Relaxed surfaces of ZnCa5O6 (C2/m)

Miller indices refer to the conventional cell with roughly a = 10.5 Å, b = 4.7 Å, c = 6.6 Å, beta = 108.4°. A slab's termination, or an adsorbate's site, needn't be the most stable one. Unless it was free, the lattice is the bulk crystal's, which may come from another functional.

A (010) slab (25 Ca, 30 O and 5 Zn atoms), relaxed in r2SCAN+rVV10 with the first 12 atoms held:
60
Lattice="6.6274 0 0 3.2115 9.9327 0 0 0 24.4733" pbc="T T F"
Zn 0 0 12.237
Ca 3.314 0 12.237
O 1.543 1.554 12.237
O 4.992 1.636 12.237
Ca 3.241 3.334 12.237
Ca 6.62 3.32 12.237
O 1.606 4.966 12.237
O 4.919 4.966 12.237
Ca 3.219 6.612 12.237
Ca 6.597 6.599 12.237
O 4.847 8.297 12.237
O 8.296 8.378 12.237
Ca 3.314 0 7.467
O 1.47 1.49 7.544
Ca 6.569 3.255 7.496
O 4.919 4.966 7.506
Ca 3.269 6.678 7.496
O 8.369 8.442 7.544
O 4.906 1.679 7.587
Ca 3.257 3.331 7.55
O 1.606 4.966 7.62
Ca 6.582 6.602 7.55
O 4.932 8.254 7.587
Zn 0 0 7.759
O 6.657 3.38 9.842
Zn 1.606 4.966 9.768
O 3.182 6.553 9.842
O 0 0 9.904
O 3.314 0 9.858
Ca 4.97 1.639 9.887
Ca 1.614 1.65 9.881
O 3.232 3.338 9.858
Ca 4.919 4.966 9.865
O 6.607 6.595 9.858
Ca 4.869 8.293 9.887
Ca 8.225 8.283 9.881
O 0 0 14.569
O 3.314 0 14.615
Ca 4.97 1.639 14.587
Ca 1.614 1.65 14.593
O 3.232 3.338 14.615
O 6.657 3.38 14.632
Ca 4.919 4.966 14.608
O 3.182 6.553 14.632
O 6.607 6.595 14.615
Ca 4.869 8.293 14.587
Ca 8.225 8.283 14.593
Zn 1.606 4.966 14.706
Zn 0 0 16.714
O 1.47 1.49 16.929
O 4.906 1.679 16.887
Ca 3.257 3.331 16.923
O 1.606 4.966 16.853
Ca 6.582 6.602 16.923
O 4.932 8.254 16.887
O 8.369 8.442 16.929
Ca 3.314 0 17.006
Ca 6.569 3.255 16.977
O 4.919 4.966 16.968
Ca 3.269 6.678 16.977

A (20-1) slab (15 Ca, 18 O and 3 Zn atoms), relaxed in r2SCAN+rVV10 with the first 12 atoms held:
36
Lattice="4.7266 0 0 2.3633 7.0626 0 0 0 26.823" pbc="T T F"
Ca 2.363 2.401 12.194
O 4.727 2.399 12.196
O 2.363 4.712 12.183
Zn 4.727 4.712 12.183
Ca 2.363 7.023 12.172
O 4.727 7.025 12.17
O 4.727 4.716 14.373
Ca 2.363 0.006 14.513
O 4.727 0.006 14.513
Ca 4.727 2.372 14.538
Ca 2.363 4.702 14.488
O 2.363 2.357 14.653
Ca 2.363 2.214 7.425
Ca 4.727 4.834 7.429
O 4.727 2.16 7.496
O 2.363 4.925 7.517
O 4.727 7.05 7.572
Zn 4.727 0.001 7.769
O 4.727 0.009 9.828
O 2.363 2.36 9.797
Ca 4.727 2.374 9.827
Ca 2.363 4.709 9.85
O 4.727 4.706 9.914
Ca 4.727 7.048 9.854
Ca 4.727 0.05 16.846
Zn 2.363 2.384 16.847
O 4.727 2.371 16.847
O 2.363 4.667 16.846
Ca 4.727 4.683 16.831
O 2.363 0.019 16.862
O 2.363 2.36 18.954
Ca 4.727 2.362 19.105
Ca 2.363 0.019 19.163
O 4.727 0.01 19.192
Ca 2.363 4.702 19.157
O 4.727 4.709 19.167
